Relaxed structures: Fd-3m ScNi2(111) on Pnma IrSi(101)

4 cells of ScNi2(111) on 3 of IrSi(101), with [1-21] along [10-1]; the film is strained by +0.8% and −0.4% in the plane and +0.0% along its normal. The learned potential PET-MAD placed the film on the substrate, for up to three pairs of terminations. DFT then relaxed up to 6 Å on each side of the interface, with the rest of the substrate held and the rest of the film rigid, and the same atoms of each slab alone.

The interface (36 Ir, 48 Ni, 24 Sc and 36 Si atoms), relaxed in r2SCAN+rVV10:
144
Lattice="0 8.3399 0 -9.7429 0 0 0 0 35.84" pbc="T T F"
Si -8.939 4.07 6.575
Si -5.692 4.07 6.575
Si -2.444 4.07 6.575
Si -8.936 0.392 7.006
Si -5.689 0.392 7.006
Si -2.441 0.392 7.006
Ir -7.312 2.258 7.171
Ir -4.065 2.258 7.171
Ir -0.817 2.258 7.171
Ir -8.935 6.362 7.311
Ir -5.688 6.362 7.311
Ir -2.44 6.362 7.311
Ir -8.935 4.035 8.945
Ir -5.687 4.035 8.945
Ir -2.44 4.035 8.945
Ir -7.312 8.289 8.865
Ir -4.064 8.289 8.865
Ir -0.816 8.289 8.865
Si -7.31 5.847 9.009
Si -4.062 5.847 9.009
Si -0.815 5.847 9.009
Si -7.308 2.252 9.592
Si -4.06 2.252 9.592
Si -0.812 2.252 9.592
Si -8.934 0.346 10.588
Si -5.686 0.346 10.588
Si -2.439 0.346 10.588
Si -8.929 5.109 11.109
Si -5.681 5.109 11.109
Si -2.434 5.109 11.109
Ir -8.931 2.663 11.338
Ir -5.683 2.663 11.338
Ir -2.436 2.663 11.338
Ir -7.307 6.856 11.288
Ir -4.059 6.856 11.288
Ir -0.812 6.856 11.288
Ir -5.731 0.388 13.042
Ir -2.442 0.446 13.004
Ir -4.219 4.596 12.951
Ir -0.637 4.598 13.003
Ir -8.855 0.367 13.058
Ir -7.304 4.621 13.066
Si -0.752 2.132 13.196
Si -7.312 2.198 13.247
Si -4.103 2.163 13.187
Si -4.102 6.915 13.713
Si -0.74 6.934 13.731
Si -7.301 6.934 13.808
Si -2.449 4.994 14.457
Si -5.703 5.048 14.845
Si -8.885 5.035 14.85
Si -2.449 1.541 15.124
Si -5.715 1.383 15.26
Ir -2.428 7.287 15.33
Si -8.893 1.334 15.424
Ir -0.645 3.133 15.376
Ir -4.211 3.238 15.37
Ir -7.297 3.186 15.534
Ir -5.669 7.297 15.533
Ir -8.945 7.337 15.619
Ir -2.332 4.877 16.814
Ir -4.002 0.895 16.912
Ir -1.171 0.868 17.069
Ir -7.038 0.878 17.295
Ir -9.109 5.125 17.351
Si -7.206 6.787 17.437
Si -1.011 6.849 17.429
Ir -5.211 5.235 17.453
Si -3.656 6.955 17.511
Si -0.9 3.135 17.75
Si -3.86 3.174 17.727
Si -7.78 3.036 17.876
Sc -9.24 0.766 18.988
Sc -4.931 0.982 19.22
Ni -2.187 7.67 19.305
Sc -2.297 4.917 19.401
Sc -7.034 5.04 19.455
Ni -9.394 3.548 19.551
Ni -7.069 7.76 19.578
Ni -4.716 3.649 19.692
Sc -2.139 1.966 19.983
Sc -9.562 6.33 20.132
Sc -4.626 6.463 20.205
Sc -7.156 2.232 20.408
Ni -3.42 0.13 21.509
Ni -0.978 0.095 21.491
Ni -8.304 0.083 21.582
Ni -5.866 0.107 21.621
Ni -9.533 2.179 21.56
Ni -4.648 2.209 21.615
Ni -0.976 4.267 21.582
Ni -7.087 6.398 21.635
Ni -2.215 6.397 21.563
Ni -8.326 4.288 21.686
Ni -5.857 4.293 21.709
Ni -3.454 4.281 21.653
Sc -2.205 2.197 22.99
Sc -9.531 6.367 23.083
Sc -4.627 6.362 23.123
Sc -7.073 2.196 23.21
Ni -9.54 0.806 23.538
Ni -4.607 0.796 23.559
Ni -7.087 5 23.606
Ni -2.19 5 23.557
Sc -2.195 7.777 24.041
Sc -9.543 3.577 24.061
Sc -4.608 3.571 24.077
Sc -7.084 7.74 24.062
Ni -8.294 1.489 25.52
Ni -5.851 1.489 25.524
Ni -3.423 1.489 25.52
Ni -0.979 1.489 25.524
Ni -7.072 3.582 25.523
Ni -2.2 3.582 25.523
Ni -8.286 5.659 25.524
Ni -5.859 5.659 25.52
Ni -3.415 5.659 25.524
Ni -0.987 5.659 25.52
Ni -9.507 7.752 25.523
Ni -4.636 7.752 25.523
Sc -9.511 3.575 27.027
Sc -4.639 3.575 27.027
Sc -7.075 7.745 27.027
Sc -2.203 7.745 27.027
Ni -7.075 2.182 27.448
Ni -2.204 2.182 27.448
Ni -9.511 6.352 27.448
Ni -4.639 6.352 27.448
Sc -9.511 0.787 28.199
Sc -4.64 0.787 28.199
Sc -7.076 4.957 28.199
Sc -2.204 4.957 28.199
Ni -7.076 0.769 29.321
Ni -2.205 0.769 29.321
Ni -8.313 2.882 29.32
Ni -5.84 2.882 29.32
Ni -3.441 2.882 29.32
Ni -0.968 2.882 29.32
Ni -9.512 4.939 29.321
Ni -4.641 4.939 29.321
Ni -8.275 7.052 29.32
Ni -5.877 7.052 29.32
Ni -3.404 7.052 29.32
Ni -1.006 7.052 29.32

The strained slab of Fd-3m ScNi2(111) alone (48 Ni and 24 Sc atoms), relaxed in r2SCAN+rVV10:
72
Lattice="0 8.3399 0 -9.7429 0 0 0 0 24" pbc="T T F"
Sc -9.504 0.838 6.873
Sc -4.633 0.838 6.873
Sc -7.069 5.008 6.873
Sc -2.197 5.008 6.873
Ni -9.504 3.601 7.395
Ni -4.633 3.601 7.395
Ni -7.069 7.771 7.395
Ni -2.197 7.771 7.395
Sc -7.069 2.213 8.007
Sc -2.197 2.213 8.007
Sc -9.504 6.383 8.007
Sc -4.633 6.383 8.007
Ni -8.294 0.116 9.344
Ni -5.843 0.116 9.344
Ni -3.423 0.116 9.344
Ni -0.972 0.116 9.344
Ni -9.504 2.186 9.338
Ni -4.633 2.186 9.338
Ni -8.279 4.286 9.344
Ni -5.859 4.286 9.344
Ni -3.407 4.286 9.344
Ni -0.987 4.286 9.344
Ni -7.069 6.356 9.338
Ni -2.197 6.356 9.338
Sc -7.068 2.191 10.89
Sc -2.197 2.191 10.89
Sc -9.504 6.361 10.89
Sc -4.633 6.361 10.89
Ni -9.505 0.803 11.329
Ni -4.633 0.803 11.329
Ni -7.069 4.973 11.329
Ni -2.198 4.973 11.329
Sc -9.504 3.577 11.803
Sc -4.633 3.577 11.803
Sc -7.068 7.747 11.803
Sc -2.197 7.747 11.803
Ni -8.29 1.486 13.28
Ni -5.846 1.486 13.284
Ni -3.418 1.486 13.28
Ni -0.975 1.486 13.284
Ni -7.067 3.579 13.283
Ni -2.196 3.579 13.283
Ni -8.282 5.656 13.284
Ni -5.854 5.656 13.28
Ni -3.41 5.656 13.284
Ni -0.983 5.656 13.28
Ni -9.503 7.749 13.283
Ni -4.632 7.749 13.283
Sc -9.506 3.573 14.787
Sc -4.635 3.573 14.787
Sc -7.071 7.743 14.787
Sc -2.199 7.743 14.787
Ni -7.071 2.179 15.208
Ni -2.199 2.179 15.208
Ni -9.506 6.349 15.208
Ni -4.635 6.349 15.208
Sc -9.507 0.785 15.959
Sc -4.636 0.785 15.959
Sc -7.071 4.955 15.959
Sc -2.2 4.955 15.959
Ni -7.072 0.767 17.081
Ni -2.201 0.767 17.081
Ni -8.308 2.879 17.08
Ni -5.835 2.879 17.08
Ni -3.437 2.879 17.08
Ni -0.964 2.879 17.08
Ni -9.508 4.937 17.081
Ni -4.636 4.937 17.081
Ni -8.271 7.049 17.08
Ni -5.872 7.049 17.08
Ni -3.4 7.049 17.08
Ni -1.001 7.049 17.08

The interface (36 Ir, 48 Ni, 24 Sc and 36 Si atoms), relaxed in r2SCAN+rVV10:
144
Lattice="0 8.3399 0 -9.7429 0 0 0 0 36" pbc="T T F"
Si -8.939 4.07 6.508
Si -5.692 4.07 6.508
Si -2.444 4.07 6.508
Si -8.936 0.392 6.939
Si -5.689 0.392 6.939
Si -2.441 0.392 6.939
Ir -7.312 2.258 7.105
Ir -4.065 2.258 7.105
Ir -0.817 2.258 7.105
Ir -8.935 6.362 7.244
Ir -5.688 6.362 7.244
Ir -2.44 6.362 7.244
Ir -7.312 8.289 8.799
Ir -4.064 8.289 8.799
Ir -0.816 8.289 8.799
Ir -8.935 4.035 8.879
Ir -5.687 4.035 8.879
Ir -2.44 4.035 8.879
Si -7.31 5.847 8.943
Si -4.062 5.847 8.943
Si -0.815 5.847 8.943
Si -7.308 2.252 9.526
Si -4.06 2.252 9.526
Si -0.812 2.252 9.526
Si -8.934 0.346 10.521
Si -5.686 0.346 10.521
Si -2.439 0.346 10.521
Si -8.929 5.109 11.042
Si -5.681 5.109 11.042
Si -2.434 5.109 11.042
Ir -7.307 6.856 11.221
Ir -4.059 6.856 11.221
Ir -0.812 6.856 11.221
Ir -8.931 2.663 11.272
Ir -5.683 2.663 11.272
Ir -2.436 2.663 11.272
Ir -7.311 4.627 12.938
Ir -4.058 4.609 12.906
Ir -0.807 4.631 12.944
Ir -8.933 0.426 12.986
Ir -5.72 0.402 12.969
Ir -2.397 0.402 12.973
Si -4.059 2.139 13.116
Si -7.323 2.193 13.176
Si -0.796 2.197 13.178
Si -4.06 6.92 13.609
Si -7.29 6.942 13.699
Si -0.823 6.948 13.717
Si -5.678 5.019 14.655
Si -2.441 5.021 14.66
Si -8.928 5.056 14.671
Si -5.691 1.42 15.209
Si -2.427 1.42 15.214
Si -8.93 1.441 15.3
Ir -4.059 3.167 15.265
Ir -7.322 3.249 15.375
Ir -0.793 3.254 15.381
Ir -5.579 7.313 15.419
Ir -2.556 7.315 15.426
Ir -8.908 7.382 15.421
Ir -4.064 0.842 16.995
Ir -0.904 0.944 17.026
Ir -7.207 0.951 17.033
Ir -5.57 4.98 17.104
Ir -2.569 4.979 17.109
Ir -8.905 5.14 17.098
Si -0.881 6.875 17.225
Si -7.224 6.889 17.251
Si -4.065 6.883 17.472
Si -4.066 3.103 17.576
Si -7.248 3.348 17.772
Si -0.865 3.368 17.771
Ni -5.384 1.964 19.073
Ni -2.742 1.963 19.071
Ni -0.463 5.897 19.238
Ni -6.581 8.118 19.193
Ni -1.542 8.113 19.179
Ni -8.93 3.896 19.326
Ni -7.668 5.906 19.26
Ni -7.718 1.858 19.406
Ni -0.409 1.859 19.396
Ni -4.064 4.14 19.444
Ni -5.28 6.141 19.36
Ni -2.85 6.14 19.361
Sc -4.062 8.303 20.118
Sc -8.937 8.026 20.27
Sc -6.46 3.954 20.586
Sc -1.664 3.952 20.58
Ni -4.062 2.545 21.159
Ni -6.521 6.775 21.224
Ni -1.6 6.772 21.216
Ni -8.936 2.564 21.29
Sc -6.501 1.113 21.64
Sc -1.623 1.111 21.636
Sc -8.935 5.354 21.664
Sc -4.061 5.545 21.688
Ni -4.06 1.163 23.133
Ni -5.274 3.262 23.126
Ni -2.848 3.262 23.125
Ni -8.933 1.159 23.172
Ni -7.704 3.258 23.174
Ni -0.42 3.258 23.176
Ni -6.499 5.343 23.157
Ni -1.623 5.343 23.155
Ni -7.731 7.432 23.167
Ni -0.391 7.432 23.164
Ni -5.288 7.454 23.173
Ni -2.833 7.455 23.17
Sc -6.496 1.165 24.623
Sc -1.624 1.165 24.623
Sc -8.931 5.335 24.623
Sc -4.06 5.335 24.623
Ni -6.498 3.939 25.122
Ni -1.626 3.939 25.122
Ni -8.933 8.109 25.122
Ni -4.062 8.109 25.122
Sc -8.932 2.545 25.555
Sc -4.061 2.545 25.555
Sc -6.496 6.715 25.555
Sc -1.625 6.715 25.555
Ni -7.72 0.46 27.099
Ni -5.277 0.461 27.099
Ni -2.849 0.46 27.099
Ni -0.406 0.461 27.099
Ni -6.497 2.552 27.1
Ni -1.625 2.552 27.1
Ni -7.713 4.631 27.099
Ni -5.285 4.63 27.099
Ni -2.841 4.631 27.099
Ni -0.413 4.63 27.099
Ni -8.933 6.722 27.1
Ni -4.061 6.722 27.1
Sc -8.929 2.55 28.469
Sc -4.057 2.55 28.469
Sc -6.493 6.72 28.469
Sc -1.621 6.72 28.469
Ni -6.494 1.155 29.043
Ni -1.623 1.155 29.043
Ni -8.93 5.324 29.043
Ni -4.059 5.324 29.043
Sc -6.495 3.926 29.53
Sc -1.624 3.926 29.53
Sc -8.931 8.097 29.53
Sc -4.059 8.097 29.53

The strained slab of Fd-3m ScNi2(111) alone (48 Ni and 24 Sc atoms), relaxed in r2SCAN+rVV10:
72
Lattice="0 8.3399 0 -9.7429 0 0 0 0 24" pbc="T T F"
Ni -7.697 1.923 6.908
Ni -5.287 1.923 6.907
Ni -2.825 1.923 6.907
Ni -0.416 1.923 6.908
Ni -8.928 4.026 6.917
Ni -4.056 4.026 6.917
Ni -7.723 6.093 6.907
Ni -5.261 6.093 6.907
Ni -2.852 6.093 6.907
Ni -0.39 6.093 6.908
Ni -6.492 8.195 6.917
Ni -1.62 8.195 6.917
Sc -6.492 4.014 8.038
Sc -1.621 4.015 8.04
Sc -8.928 8.185 8.04
Sc -4.056 8.184 8.036
Ni -8.928 2.613 8.773
Ni -4.056 2.613 8.773
Ni -6.492 6.783 8.773
Ni -1.621 6.783 8.773
Sc -6.491 1.225 9.222
Sc -1.621 1.224 9.222
Sc -8.927 5.395 9.222
Sc -4.057 5.395 9.222
Ni -8.927 1.22 10.711
Ni -4.056 1.22 10.711
Ni -7.708 3.309 10.709
Ni -5.275 3.309 10.709
Ni -2.837 3.309 10.708
Ni -0.404 3.309 10.709
Ni -6.491 5.39 10.711
Ni -1.62 5.39 10.711
Ni -7.71 7.479 10.709
Ni -5.272 7.479 10.708
Ni -2.839 7.479 10.709
Ni -0.401 7.479 10.708
Sc -6.49 1.218 12.174
Sc -1.619 1.218 12.174
Sc -8.926 5.388 12.174
Sc -4.054 5.388 12.174
Ni -6.492 3.992 12.674
Ni -1.621 3.992 12.674
Ni -8.928 8.162 12.674
Ni -4.056 8.162 12.674
Sc -8.926 2.599 13.106
Sc -4.055 2.599 13.106
Sc -6.491 6.768 13.106
Sc -1.619 6.768 13.106
Ni -7.715 0.513 14.65
Ni -5.272 0.515 14.65
Ni -2.843 0.513 14.65
Ni -0.4 0.515 14.65
Ni -6.491 2.606 14.652
Ni -1.62 2.606 14.652
Ni -7.707 4.684 14.65
Ni -5.279 4.683 14.65
Ni -2.836 4.684 14.65
Ni -0.408 4.683 14.65
Ni -8.927 6.776 14.652
Ni -4.056 6.776 14.652
Sc -8.923 2.604 16.021
Sc -4.052 2.604 16.021
Sc -6.487 6.774 16.021
Sc -1.616 6.774 16.021
Ni -6.489 1.208 16.595
Ni -1.617 1.208 16.595
Ni -8.925 5.378 16.595
Ni -4.053 5.378 16.595
Sc -6.49 3.98 17.081
Sc -1.618 3.98 17.081
Sc -8.925 8.15 17.081
Sc -4.054 8.15 17.081

The interface (36 Ir, 48 Ni, 24 Sc and 36 Si atoms), relaxed in r2SCAN+rVV10:
144
Lattice="0 8.3399 0 -9.7429 0 0 0 0 38.4" pbc="T T F"
Si -8.939 4.07 7.66
Si -5.692 4.07 7.66
Si -2.444 4.07 7.66
Si -8.936 0.392 8.09
Si -5.689 0.392 8.09
Si -2.441 0.392 8.09
Ir -7.312 2.258 8.256
Ir -4.065 2.258 8.256
Ir -0.817 2.258 8.256
Ir -8.935 6.362 8.395
Ir -5.688 6.362 8.395
Ir -2.44 6.362 8.395
Ir -8.935 4.035 10.03
Ir -5.687 4.035 10.03
Ir -2.44 4.035 10.03
Ir -7.312 8.289 9.95
Ir -4.064 8.289 9.95
Ir -0.816 8.289 9.95
Si -7.31 5.847 10.094
Si -4.062 5.847 10.094
Si -0.815 5.847 10.094
Si -7.308 2.252 10.677
Si -4.06 2.252 10.677
Si -0.812 2.252 10.677
Si -8.934 0.346 11.672
Si -5.686 0.346 11.672
Si -2.439 0.346 11.672
Si -8.929 5.109 12.194
Si -5.681 5.109 12.194
Si -2.434 5.109 12.194
Ir -8.931 2.663 12.423
Ir -5.683 2.663 12.423
Ir -2.436 2.663 12.423
Ir -7.307 6.856 12.372
Ir -4.059 6.856 12.372
Ir -0.812 6.856 12.372
Ir -8.868 0.443 14.107
Ir -5.642 0.439 14.129
Ir -2.518 0.426 14.093
Ir -0.866 4.541 14.113
Ir -4.075 4.594 14.054
Ir -7.259 4.642 14.194
Si -7.277 2.218 14.321
Si -4.047 2.223 14.336
Si -0.849 2.117 14.362
Si -3.972 6.906 14.742
Si -0.889 6.935 14.758
Si -7.25 7.008 14.866
Si -9.008 4.953 15.756
Si -2.466 5.013 15.758
Si -5.613 5.024 15.873
Si -8.897 1.47 16.275
Si -5.605 1.464 16.302
Si -2.521 1.413 16.472
Ir -5.365 7.302 16.539
Ir -9.15 7.41 16.504
Ir -4.114 3.288 16.592
Ir -2.414 7.402 16.559
Ir -0.871 3.009 16.657
Ir -7.229 3.204 16.691
Si -7.305 6.451 17.563
Ir -7.158 0.581 17.884
Ir -9.349 5.122 18.106
Ir -2.39 5.116 18.086
Ir -4.29 1.005 18.299
Ir -5.426 5.328 18.519
Si -0.941 7.115 18.489
Ir -1.628 1.016 18.904
Sc -8.936 1.996 18.982
Si -3.771 3.56 19.081
Si -7.501 4.355 19.202
Si -1.25 3.482 19.295
Si -5.756 7.746 19.32
Sc -3.354 6.921 19.625
Sc -5.975 2.31 19.718
Sc -8.34 6.974 19.918
Ni -9.47 4.513 20.818
Ni -3.385 2.339 20.893
Ni -2.256 4.632 20.979
Ni -0.953 6.647 20.975
Ni -9.532 0.434 21.127
Ni -4.605 0.35 21.137
Ni -4.666 4.483 21.098
Ni -2.208 0.287 21.241
Ni -7.047 0.383 21.18
Ni -5.823 6.559 21.192
Ni -8.111 2.5 21.277
Ni -7.056 4.585 21.334
Sc -0.979 2.498 22.043
Sc -3.395 6.578 22.623
Sc -5.738 2.47 22.674
Sc -8.301 6.565 22.739
Ni -0.939 5.213 22.96
Ni -8.285 1.025 23.088
Ni -3.402 1.064 23.09
Ni -5.759 5.197 23.168
Sc -3.272 3.775 23.482
Sc -5.817 7.981 23.534
Sc -0.986 8.098 23.531
Sc -8.348 3.768 23.569
Ni -9.481 1.728 25.04
Ni -7.037 1.727 25.03
Ni -2.16 1.739 25.031
Ni -0.95 3.798 24.982
Ni -9.486 5.888 25.016
Ni -2.155 5.901 24.995
Ni -3.377 7.988 25.038
Ni -4.596 1.734 25.054
Ni -5.809 3.814 25.069
Ni -7.03 5.883 25.061
Ni -4.585 5.896 25.074
Ni -8.258 7.984 25.052
Sc -8.25 3.81 26.523
Sc -3.379 3.81 26.523
Sc -5.815 7.98 26.523
Sc -0.943 7.98 26.523
Ni -5.817 2.412 26.984
Ni -0.946 2.412 26.984
Ni -8.253 6.582 26.984
Ni -3.381 6.582 26.984
Sc -8.25 1.019 27.475
Sc -3.379 1.019 27.475
Sc -5.815 5.189 27.475
Sc -0.943 5.189 27.475
Ni -5.816 1.019 28.925
Ni -0.944 1.019 28.925
Ni -9.469 3.101 28.924
Ni -7.036 3.105 28.922
Ni -4.598 3.101 28.924
Ni -2.164 3.105 28.922
Ni -8.251 5.189 28.925
Ni -3.38 5.189 28.925
Ni -9.471 7.275 28.922
Ni -7.033 7.271 28.924
Ni -4.6 7.275 28.922
Ni -2.162 7.271 28.924
Sc -8.246 1.017 30.425
Sc -3.375 1.017 30.425
Sc -5.81 5.187 30.425
Sc -0.939 5.187 30.425
Ni -8.249 3.787 30.802
Ni -3.378 3.787 30.802
Ni -5.814 7.957 30.802
Ni -0.942 7.957 30.802

The strained slab of Fd-3m ScNi2(111) alone (48 Ni and 24 Sc atoms), relaxed in r2SCAN+rVV10:
72
Lattice="0 8.3399 0 -9.7429 0 0 0 0 24" pbc="T T F"
Sc -5.821 2.466 6.521
Sc -0.95 2.466 6.521
Sc -8.257 6.636 6.521
Sc -3.385 6.636 6.521
Ni -9.492 0.369 7.822
Ni -7.022 0.368 7.822
Ni -4.62 0.369 7.822
Ni -2.151 0.368 7.822
Ni -8.257 2.481 7.817
Ni -3.386 2.481 7.817
Ni -9.458 4.538 7.822
Ni -7.056 4.539 7.822
Ni -4.587 4.538 7.822
Ni -2.184 4.539 7.822
Ni -5.821 6.651 7.817
Ni -0.95 6.651 7.817
Sc -5.821 2.461 9.339
Sc -0.95 2.461 9.339
Sc -8.257 6.631 9.339
Sc -3.385 6.631 9.339
Ni -8.257 1.068 9.742
Ni -3.385 1.068 9.742
Ni -5.821 5.238 9.742
Ni -0.95 5.238 9.742
Sc -8.257 3.845 10.258
Sc -3.385 3.845 10.258
Sc -5.821 8.015 10.258
Sc -0.95 8.015 10.258
Ni -9.47 1.755 11.724
Ni -7.043 1.755 11.723
Ni -4.599 1.755 11.724
Ni -2.172 1.755 11.723
Ni -5.821 3.846 11.725
Ni -0.95 3.846 11.725
Ni -9.479 5.925 11.723
Ni -7.035 5.925 11.724
Ni -4.607 5.925 11.723
Ni -2.163 5.925 11.724
Ni -8.257 8.016 11.725
Ni -3.385 8.016 11.725
Sc -8.256 3.841 13.218
Sc -3.385 3.841 13.218
Sc -5.82 8.011 13.218
Sc -0.949 8.011 13.218
Ni -5.823 2.444 13.679
Ni -0.951 2.444 13.679
Ni -8.258 6.614 13.679
Ni -3.387 6.614 13.679
Sc -8.256 1.05 14.17
Sc -3.385 1.05 14.17
Sc -5.82 5.22 14.17
Sc -0.949 5.22 14.17
Ni -5.821 1.05 15.621
Ni -0.95 1.05 15.621
Ni -9.475 3.132 15.62
Ni -7.041 3.137 15.617
Ni -4.603 3.132 15.62
Ni -2.17 3.137 15.617
Ni -8.257 5.22 15.621
Ni -3.385 5.22 15.621
Ni -9.477 7.306 15.617
Ni -7.039 7.302 15.62
Ni -4.606 7.306 15.617
Ni -2.168 7.302 15.62
Sc -8.252 1.049 17.121
Sc -3.38 1.049 17.121
Sc -5.816 5.219 17.121
Sc -0.945 5.219 17.121
Ni -8.255 3.818 17.498
Ni -3.384 3.818 17.498
Ni -5.819 7.988 17.498
Ni -0.948 7.988 17.498
